Relaxed surfaces of PdInGa (F-43m)

Miller indices refer to the conventional cell with roughly a = 6.2 Å. A slab's termination, or an adsorbate's site, needn't be the most stable one. Unless it was free, the lattice is the bulk crystal's, which may come from another functional.

A (111) slab (2 Ga, 2 In and 2 Pd atoms), relaxed in RPBE with the first 3 atoms held:
6
Lattice="4.4786 0 0 -2.2393 3.8786 0 0 0 19.8252" pbc="T T F"
In 2.239 1.293 5.813
Pd 0 0 6.834
Ga 0 2.586 7.748
In 0 0 9.536
Pd 0 2.586 10.566
Ga 2.239 1.293 11.14

A (111) slab (2 Ga, 2 In and 2 Pd atoms), relaxed in RPBE with the first 3 atoms held:
6
Lattice="4.4786 0 0 -2.2393 3.8786 0 0 0 19.8252" pbc="T T F"
Ga 2.239 1.293 6.224
Pd 0 2.586 6.834
In 0 0 7.748
Ga 0 2.586 9.564
Pd 0 0 10.473
In 2.239 1.293 11.497

A (111) slab (6 Ga, 6 In and 6 Pd atoms), relaxed in RPBE with the first 9 atoms held:
18
Lattice="0 7.7572 0 -6.718 3.8786 0 0 0 19.8252" pbc="T T F"
Ga -2.239 1.293 6.224
Ga -4.479 5.171 6.224
Ga 0 5.171 6.224
Pd -4.479 2.586 6.834
Pd 0 2.586 6.834
Pd -2.239 6.464 6.834
In 0 0 7.748
In -2.239 3.879 7.748
In -4.479 7.757 7.748
Ga -4.488 2.591 9.596
Ga -0.007 2.589 9.595
Ga -2.246 6.469 9.595
Pd -0.009 0.005 10.491
Pd -2.25 3.884 10.489
Pd -4.489 7.763 10.489
In -2.249 1.299 11.583
In -4.488 5.179 11.586
In -0.011 5.176 11.586

A (111) slab with CH3 added as an adsorbate (1 C, 6 Ga, 3 H, 6 In and 6 Pd atoms), relaxed in RPBE with the first 9 atoms held:
22
Lattice="0 7.7572 0 -6.718 3.8786 0 0 0 19.8252" pbc="T T F"
In -2.239 1.293 5.813
In -4.479 5.171 5.813
In 0 5.171 5.813
Pd 0 0 6.834
Pd -2.239 3.879 6.834
Pd -4.479 7.757 6.834
Ga -4.479 2.586 7.748
Ga 0 2.586 7.748
Ga -2.239 6.464 7.748
In -0.068 0.039 9.554
In -2.239 3.8 9.554
In -4.411 7.796 9.554
Pd -4.529 2.615 10.487
Pd -2.239 6.406 10.487
Pd -6.668 6.493 10.487
Ga -4.479 5.171 11.192
Ga 0 5.171 11.191
Ga -2.239 1.293 11.323
C -2.239 1.293 13.349
H -2.213 2.329 13.711
H -1.355 8.509 13.711
H -3.15 8.555 13.711

A (111) slab with CH3 added as an adsorbate (1 C, 6 Ga, 3 H, 6 In and 6 Pd atoms), relaxed in RPBE with the first 9 atoms held:
22
Lattice="0 7.7572 0 -6.718 3.8786 0 0 0 19.8252" pbc="T T F"
In -2.239 1.293 5.813
In -4.479 5.171 5.813
In 0 5.171 5.813
Pd 0 0 6.834
Pd -2.239 3.879 6.834
Pd -4.479 7.757 6.834
Ga -4.479 2.586 7.748
Ga 0 2.586 7.748
Ga -2.239 6.464 7.748
In 0 0.141 9.554
In -2.117 3.808 9.554
In -4.601 7.687 9.554
Pd -4.479 2.586 10.475
Pd -2.239 6.464 10.475
Pd 0 2.586 11.157
Ga -4.41 5.132 11.196
Ga 0 5.25 11.196
Ga -2.308 9.011 11.196
C 0 2.586 13.324
H 0 1.55 13.685
H -0.897 3.104 13.685
H -5.821 6.982 13.685
